Relaxed structures from a DFT study of gaseous SOF4; name: thionyl tetrafluoride

They can include metastable forms and fragments. An ion may have rearranged or come apart. Learned potentials proposed many of the starting structures.

The neutral form of SOF4 (4 F, 1 O and 1 S atoms, singlet), relaxed in ωB97X-D3(BJ):
6
pbc="F F F"
S -0.07 -0.098 0.024
O -0.877 -1.22 0.306
F -0.91 0.987 0.856
F 1.018 -0.837 -0.893
F -0.294 0.833 -1.194
F 1.133 0.334 0.901

The cation of SOF4 (4 F, 1 O and 1 S atoms, charge +1, doublet), relaxed in ωB97X-D3(BJ):
6
pbc="F F F"
S 0 0 0
O -0.848 -1.236 0.29
F -1.015 0.793 0.857
F 0.921 -0.929 -0.826
F -0.203 0.913 -1.169
F 1.145 0.458 0.848

The anion of SOF4 (4 F, 1 O and 1 S atoms, charge -1, doublet), relaxed in ωB97X-D3(BJ):
6
pbc="F F F"
S 0.018 0.024 -0.006
O -0.821 -1.102 0.272
F -0.818 1.257 0.86
F 1.22 -0.719 -0.994
F -0.72 0.615 -1.447
F 1.122 -0.075 1.315
